Relaxed structures from a DFT study of Co on Ti's site at the prismatic ⟨a⟩ edge dislocation in Ti (P63/mmc)

They can include metastable forms and reference structures, such as a clean host or a free molecule. Learned potentials proposed many of the starting structures, and made any amorphous part.

The defect in the perfect supercell (CoTi255), relaxed in PBEsol with the first 26 atoms held:
256
Lattice="23.2114 0 0 11.6057 20.1017 0 0 0 9.1859" pbc="T T T"
Ti 11.606 6.701 0
Ti 10.155 9.213 0
Ti 13.056 9.213 0
Ti 29.014 11.726 0
Ti 21.761 14.239 0
Ti 24.662 14.239 0
Ti 23.212 16.751 0
Ti 11.606 8.376 2.297
Ti 7.254 10.888 2.297
Ti 20.31 13.401 2.297
Ti 26.113 13.401 2.297
Ti 21.761 15.914 2.297
Ti 23.212 18.427 2.297
Ti 11.606 6.701 4.593
Ti 10.155 9.213 4.593
Ti 13.056 9.213 4.593
Ti 29.014 11.726 4.593
Ti 21.761 14.239 4.593
Ti 24.662 14.239 4.593
Ti 23.212 16.751 4.593
Ti 11.606 8.376 6.889
Ti 7.254 10.888 6.889
Ti 20.31 13.401 6.889
Ti 26.113 13.401 6.889
Ti 21.761 15.914 6.889
Ti 23.212 18.427 6.889
Ti 2.85 1.734 0.001
Ti 5.783 1.675 -0.001
Ti 8.685 1.672 0
Ti 11.6 1.675 0
Ti 14.513 1.674 0
Ti 17.417 1.663 0
Ti 20.316 1.694 -0.001
Co 22.72 1.959 0.001
Ti 24.685 4.121 0
Ti 4.344 4.181 0
Ti 7.254 4.192 0
Ti 10.159 4.184 0
Ti 13.061 4.185 0
Ti 15.967 4.184 0
Ti 18.874 4.18 0
Ti 21.747 4.174 0
Ti 5.812 6.696 0
Ti 8.706 6.698 0
Ti 14.514 6.697 0
Ti 17.417 6.697 0
Ti 20.326 6.7 -0.001
Ti 23.221 6.68 -0.001
Ti 26.118 6.689 0
Ti 7.254 9.215 0
Ti 15.963 9.213 0
Ti 18.863 9.211 0
Ti 21.763 9.212 -0.001
Ti 24.667 9.205 0
Ti 27.56 9.205 0
Ti 8.705 11.726 0
Ti 11.61 11.726 0
Ti 14.513 11.726 0
Ti 17.407 11.733 0
Ti 20.312 11.727 0
Ti 23.212 11.723 0
Ti 26.114 11.726 0
Ti 10.165 14.235 0
Ti 13.054 14.238 0
Ti 18.86 14.243 0
Ti 27.565 14.24 0
Ti 30.471 14.246 0
Ti 15.951 14.259 0
Ti 11.61 16.765 0
Ti 14.498 16.771 0
Ti 17.397 16.758 0
Ti 20.306 16.755 0
Ti 26.117 16.753 0
Ti 29.025 16.752 0
Ti 31.929 16.753 -0.001
Ti 12.977 19.285 -0.001
Ti 15.916 19.29 0
Ti 18.849 19.272 0
Ti 21.759 19.263 0
Ti 24.664 19.263 0
Ti 27.567 19.264 0
Ti 30.487 19.266 0
Ti 33.433 19.276 0.001
Ti 1.36 0.888 2.21
Ti 4.308 0.848 2.287
Ti 7.23 0.84 2.302
Ti 10.145 0.837 2.296
Ti 13.055 0.837 2.295
Ti 15.963 0.835 2.299
Ti 18.878 0.828 2.298
Ti 21.808 0.832 2.271
Ti 11.61 3.349 2.298
Ti 14.513 3.349 2.297
Ti 17.421 3.343 2.295
Ti 20.323 3.341 2.297
Ti 23.239 3.309 2.271
Ti 2.922 3.372 2.325
Ti 5.814 3.356 2.293
Ti 8.708 3.35 2.295
Ti 21.776 5.85 2.298
Ti 4.366 5.874 2.295
Ti 7.259 5.864 2.301
Ti 10.158 5.861 2.296
Ti 13.059 5.862 2.296
Ti 15.965 5.858 2.298
Ti 18.871 5.854 2.294
Ti 24.662 5.852 2.285
Ti 5.805 8.377 2.295
Ti 8.705 8.374 2.296
Ti 14.508 8.372 2.296
Ti 17.411 8.369 2.297
Ti 20.313 8.37 2.299
Ti 23.21 8.369 2.291
Ti 26.108 8.368 2.299
Ti 10.155 10.886 2.296
Ti 13.059 10.885 2.296
Ti 15.961 10.883 2.298
Ti 18.858 10.889 2.295
Ti 21.76 10.885 2.297
Ti 24.661 10.885 2.295
Ti 27.562 10.885 2.296
Ti 8.704 13.397 2.295
Ti 11.607 13.394 2.301
Ti 14.508 13.396 2.294
Ti 17.403 13.408 2.296
Ti 23.21 13.4 2.296
Ti 29.015 13.402 2.296
Ti 10.152 15.896 2.295
Ti 13.057 15.898 2.293
Ti 15.944 15.932 2.302
Ti 18.849 15.921 2.296
Ti 24.662 15.914 2.296
Ti 27.566 15.915 2.295
Ti 30.469 15.919 2.3
Ti 11.599 18.397 2.325
Ti 17.384 18.439 2.287
Ti 20.298 18.43 2.296
Ti 26.114 18.427 2.297
Ti 29.018 18.428 2.291
Ti 31.924 18.428 2.286
Ti 14.474 18.46 2.287
Ti 2.844 1.654 4.592
Ti 5.761 1.683 4.593
Ti 8.691 1.675 4.593
Ti 11.601 1.673 4.593
Ti 14.509 1.673 4.592
Ti 17.422 1.672 4.593
Ti 20.336 1.658 4.594
Ti 23.22 1.671 4.593
Ti 4.37 4.198 4.593
Ti 7.257 4.182 4.592
Ti 10.156 4.186 4.593
Ti 13.062 4.187 4.593
Ti 15.971 4.18 4.593
Ti 18.877 4.179 4.592
Ti 21.789 4.176 4.593
Ti 24.638 4.203 4.593
Ti 5.807 6.707 4.593
Ti 8.71 6.7 4.593
Ti 14.514 6.697 4.593
Ti 17.423 6.696 4.593
Ti 20.32 6.693 4.593
Ti 23.222 6.712 4.593
Ti 26.112 6.684 4.593
Ti 7.255 9.213 4.593
Ti 15.962 9.21 4.593
Ti 18.862 9.215 4.593
Ti 21.765 9.214 4.593
Ti 24.66 9.215 4.593
Ti 27.564 9.209 4.593
Ti 8.707 11.727 4.593
Ti 11.61 11.722 4.593
Ti 14.51 11.727 4.593
Ti 17.409 11.733 4.593
Ti 20.31 11.727 4.593
Ti 23.213 11.728 4.593
Ti 26.114 11.725 4.593
Ti 10.154 14.234 4.593
Ti 13.065 14.24 4.593
Ti 18.858 14.245 4.593
Ti 27.566 14.24 4.593
Ti 30.47 14.241 4.593
Ti 15.951 14.252 4.593
Ti 11.608 16.733 4.593
Ti 26.113 16.75 4.593
Ti 14.48 16.787 4.593
Ti 17.408 16.763 4.593
Ti 20.312 16.752 4.593
Ti 29.013 16.753 4.593
Ti 31.931 16.761 4.593
Ti 13.047 19.327 4.593
Ti 15.96 19.264 4.593
Ti 18.849 19.26 4.593
Ti 21.756 19.264 4.593
Ti 24.664 19.265 4.593
Ti 27.567 19.261 4.593
Ti 30.461 19.25 4.592
Ti 33.343 19.278 4.593
Ti 4.306 0.848 6.898
Ti 7.23 0.839 6.883
Ti 10.145 0.837 6.89
Ti 13.055 0.837 6.89
Ti 15.962 0.836 6.887
Ti 18.876 0.828 6.887
Ti 21.81 0.832 6.916
Ti 11.61 3.349 6.888
Ti 14.513 3.349 6.888
Ti 17.421 3.343 6.891
Ti 20.321 3.343 6.887
Ti 23.236 3.311 6.914
Ti 2.923 3.37 6.86
Ti 5.815 3.356 6.892
Ti 8.707 3.35 6.891
Ti 4.365 5.874 6.891
Ti 7.259 5.864 6.885
Ti 10.158 5.861 6.89
Ti 13.059 5.862 6.89
Ti 15.964 5.858 6.888
Ti 18.87 5.853 6.891
Ti 21.776 5.85 6.886
Ti 24.663 5.852 6.9
Ti 5.805 8.377 6.891
Ti 8.705 8.374 6.89
Ti 14.508 8.372 6.89
Ti 17.411 8.369 6.888
Ti 20.312 8.37 6.887
Ti 23.21 8.37 6.895
Ti 26.108 8.368 6.886
Ti 10.155 10.886 6.89
Ti 13.059 10.885 6.89
Ti 15.96 10.883 6.888
Ti 18.858 10.888 6.89
Ti 21.759 10.886 6.889
Ti 24.661 10.885 6.891
Ti 27.562 10.885 6.89
Ti 8.704 13.398 6.891
Ti 11.607 13.394 6.885
Ti 14.508 13.396 6.891
Ti 17.403 13.409 6.89
Ti 23.21 13.4 6.89
Ti 29.015 13.402 6.89
Ti 10.153 15.895 6.891
Ti 13.057 15.899 6.892
Ti 15.943 15.932 6.883
Ti 18.85 15.921 6.89
Ti 24.662 15.914 6.89
Ti 27.566 15.915 6.891
Ti 30.468 15.919 6.886
Ti 11.596 18.398 6.861
Ti 17.385 18.439 6.899
Ti 20.298 18.43 6.89
Ti 26.114 18.427 6.889
Ti 29.019 18.428 6.895
Ti 31.924 18.43 6.9
Ti 14.474 18.459 6.899
Ti 1.362 0.891 6.974

The defect in the perfect supercell (CoTi255), relaxed in PBEsol with the first 38 atoms held:
256
Lattice="23.2114 0 0 11.6057 20.1017 0 0 0 9.1859" pbc="T T T"
Ti 11.606 1.675 0
Ti 11.606 6.701 0
Ti 10.155 9.213 0
Ti 13.056 9.213 0
Ti 17.409 11.726 0
Ti 29.014 11.726 0
Ti 21.761 14.239 0
Ti 24.662 14.239 0
Ti 23.212 16.751 0
Ti 11.606 3.35 2.297
Ti 11.606 8.376 2.297
Ti 7.254 10.888 2.297
Ti 15.958 10.888 2.297
Ti 20.31 13.401 2.297
Ti 23.212 13.401 2.297
Ti 26.113 13.401 2.297
Ti 21.761 15.914 2.297
Ti 24.662 15.914 2.297
Ti 23.212 18.427 2.297
Ti 11.606 1.675 4.593
Ti 11.606 6.701 4.593
Ti 10.155 9.213 4.593
Ti 13.056 9.213 4.593
Ti 17.409 11.726 4.593
Ti 29.014 11.726 4.593
Ti 21.761 14.239 4.593
Ti 24.662 14.239 4.593
Ti 23.212 16.751 4.593
Ti 11.606 3.35 6.889
Ti 11.606 8.376 6.889
Ti 7.254 10.888 6.889
Ti 15.958 10.888 6.889
Ti 20.31 13.401 6.889
Ti 23.212 13.401 6.889
Ti 26.113 13.401 6.889
Ti 21.761 15.914 6.889
Ti 24.662 15.914 6.889
Ti 23.212 18.427 6.889
Ti 2.854 1.736 0.001
Ti 5.784 1.675 0
Ti 8.689 1.674 0
Ti 14.524 1.675 0
Ti 17.432 1.678 0
Ti 20.37 1.735 0
Co 23.221 1.683 0.028
Ti 21.732 4.127 0.001
Ti 24.693 4.12 0
Ti 4.346 4.184 0
Ti 7.253 4.191 0
Ti 10.157 4.184 0
Ti 13.057 4.185 0
Ti 15.962 4.191 0
Ti 18.867 4.182 0.001
Ti 5.805 6.698 0
Ti 8.703 6.699 0
Ti 14.51 6.7 0
Ti 17.408 6.698 0
Ti 20.321 6.685 0
Ti 23.212 6.65 -0.001
Ti 26.104 6.684 0
Ti 7.252 9.216 0
Ti 15.961 9.216 0
Ti 18.869 9.201 0
Ti 21.759 9.201 0
Ti 24.666 9.201 0
Ti 27.555 9.201 0
Ti 8.702 11.727 0
Ti 11.607 11.728 0
Ti 14.512 11.727 0
Ti 20.313 11.725 0
Ti 23.212 11.721 0
Ti 26.112 11.726 0
Ti 10.161 14.239 0
Ti 13.055 14.238 0
Ti 18.86 14.241 0
Ti 27.566 14.242 0
Ti 15.953 14.253 0
Ti 30.473 14.253 0
Ti 11.605 16.759 0.001
Ti 14.499 16.768 0
Ti 17.397 16.756 0
Ti 20.306 16.755 0
Ti 26.119 16.755 0
Ti 29.03 16.759 0
Ti 31.93 16.769 0
Ti 12.987 19.27 0
Ti 15.914 19.29 -0.001
Ti 18.85 19.273 0
Ti 21.761 19.264 0
Ti 24.667 19.264 0
Ti 27.579 19.274 0
Ti 30.513 19.291 -0.001
Ti 33.448 19.283 0.001
Ti 1.381 0.871 2.228
Ti 21.818 0.87 2.244
Ti 23.209 3.273 2.229
Ti 4.322 0.841 2.288
Ti 7.236 0.839 2.302
Ti 10.149 0.838 2.295
Ti 13.059 0.838 2.296
Ti 15.973 0.839 2.301
Ti 18.887 0.843 2.287
Ti 2.928 3.366 2.326
Ti 5.811 3.353 2.293
Ti 8.705 3.35 2.296
Ti 14.504 3.351 2.295
Ti 17.396 3.354 2.295
Ti 20.282 3.365 2.325
Ti 21.77 5.838 2.291
Ti 24.65 5.836 2.289
Ti 4.359 5.869 2.293
Ti 7.254 5.863 2.3
Ti 10.154 5.862 2.296
Ti 13.055 5.863 2.296
Ti 15.955 5.864 2.3
Ti 18.85 5.87 2.293
Ti 5.803 8.376 2.296
Ti 8.703 8.375 2.296
Ti 14.506 8.376 2.296
Ti 17.406 8.376 2.295
Ti 20.315 8.361 2.302
Ti 23.21 8.357 2.285
Ti 26.105 8.36 2.302
Ti 10.154 10.887 2.296
Ti 13.056 10.887 2.296
Ti 18.86 10.884 2.296
Ti 21.761 10.88 2.296
Ti 24.661 10.88 2.296
Ti 27.561 10.883 2.295
Ti 8.704 13.397 2.295
Ti 11.605 13.397 2.3
Ti 14.507 13.398 2.295
Ti 17.406 13.403 2.296
Ti 29.016 13.403 2.296
Ti 10.151 15.9 2.295
Ti 13.058 15.901 2.292
Ti 15.948 15.925 2.302
Ti 18.852 15.918 2.296
Ti 27.57 15.919 2.296
Ti 30.473 15.925 2.301
Ti 11.605 18.393 2.325
Ti 14.489 18.447 2.29
Ti 17.391 18.435 2.285
Ti 20.303 18.429 2.295
Ti 26.121 18.43 2.295
Ti 29.031 18.436 2.286
Ti 31.934 18.446 2.288
Ti 2.867 1.644 4.593
Ti 20.342 1.649 4.594
Ti 5.771 1.682 4.593
Ti 8.696 1.676 4.593
Ti 14.517 1.677 4.593
Ti 17.441 1.681 4.593
Ti 23.214 1.676 4.596
Ti 4.365 4.195 4.594
Ti 7.255 4.183 4.593
Ti 10.155 4.187 4.593
Ti 13.059 4.187 4.593
Ti 15.957 4.184 4.593
Ti 18.848 4.197 4.593
Ti 21.804 4.171 4.593
Ti 24.619 4.174 4.594
Ti 5.799 6.704 4.593
Ti 8.706 6.701 4.593
Ti 14.507 6.702 4.593
Ti 17.414 6.705 4.593
Ti 20.32 6.671 4.593
Ti 23.213 6.713 4.593
Ti 26.103 6.67 4.593
Ti 7.253 9.213 4.593
Ti 15.96 9.213 4.593
Ti 18.863 9.207 4.593
Ti 21.769 9.21 4.593
Ti 24.655 9.211 4.593
Ti 27.56 9.206 4.593
Ti 8.705 11.728 4.593
Ti 11.607 11.724 4.593
Ti 14.508 11.727 4.593
Ti 20.311 11.723 4.593
Ti 23.212 11.728 4.593
Ti 26.113 11.724 4.593
Ti 10.152 14.239 4.593
Ti 13.063 14.24 4.593
Ti 15.955 14.245 4.593
Ti 18.858 14.241 4.593
Ti 27.567 14.243 4.593
Ti 30.471 14.246 4.593
Ti 11.608 16.736 4.593
Ti 14.486 16.775 4.592
Ti 17.41 16.76 4.593
Ti 20.313 16.751 4.593
Ti 26.113 16.751 4.593
Ti 29.016 16.761 4.593
Ti 31.937 16.775 4.593
Ti 13.064 19.309 4.594
Ti 15.969 19.259 4.593
Ti 18.854 19.259 4.593
Ti 21.76 19.265 4.593
Ti 24.668 19.265 4.593
Ti 27.573 19.261 4.593
Ti 30.461 19.261 4.592
Ti 33.361 19.304 4.593
Ti 4.321 0.841 6.896
Ti 7.236 0.838 6.884
Ti 10.149 0.838 6.89
Ti 13.06 0.838 6.891
Ti 15.972 0.839 6.885
Ti 18.886 0.842 6.898
Ti 2.926 3.364 6.86
Ti 5.813 3.353 6.893
Ti 8.705 3.351 6.891
Ti 14.504 3.351 6.891
Ti 17.397 3.353 6.892
Ti 20.283 3.365 6.862
Ti 21.77 5.837 6.894
Ti 24.65 5.835 6.896
Ti 4.359 5.87 6.893
Ti 7.254 5.863 6.886
Ti 10.154 5.862 6.89
Ti 13.055 5.862 6.89
Ti 15.955 5.864 6.886
Ti 18.85 5.87 6.894
Ti 5.803 8.376 6.891
Ti 8.704 8.375 6.89
Ti 14.506 8.376 6.89
Ti 17.406 8.376 6.891
Ti 20.315 8.361 6.884
Ti 23.21 8.357 6.901
Ti 26.104 8.361 6.884
Ti 10.154 10.887 6.89
Ti 13.056 10.887 6.89
Ti 18.86 10.884 6.891
Ti 21.761 10.881 6.89
Ti 24.661 10.88 6.89
Ti 27.561 10.883 6.891
Ti 8.704 13.398 6.891
Ti 11.605 13.397 6.886
Ti 14.507 13.398 6.891
Ti 17.406 13.404 6.89
Ti 29.016 13.403 6.891
Ti 10.152 15.9 6.892
Ti 13.058 15.902 6.894
Ti 15.948 15.925 6.884
Ti 18.853 15.918 6.89
Ti 27.57 15.919 6.891
Ti 30.473 15.925 6.885
Ti 11.604 18.394 6.862
Ti 14.489 18.447 6.894
Ti 17.392 18.435 6.901
Ti 20.302 18.429 6.89
Ti 26.121 18.429 6.891
Ti 29.032 18.436 6.9
Ti 31.934 18.447 6.897
Ti 1.383 0.872 6.961
Ti 21.82 0.869 6.951
Ti 23.208 3.274 6.962
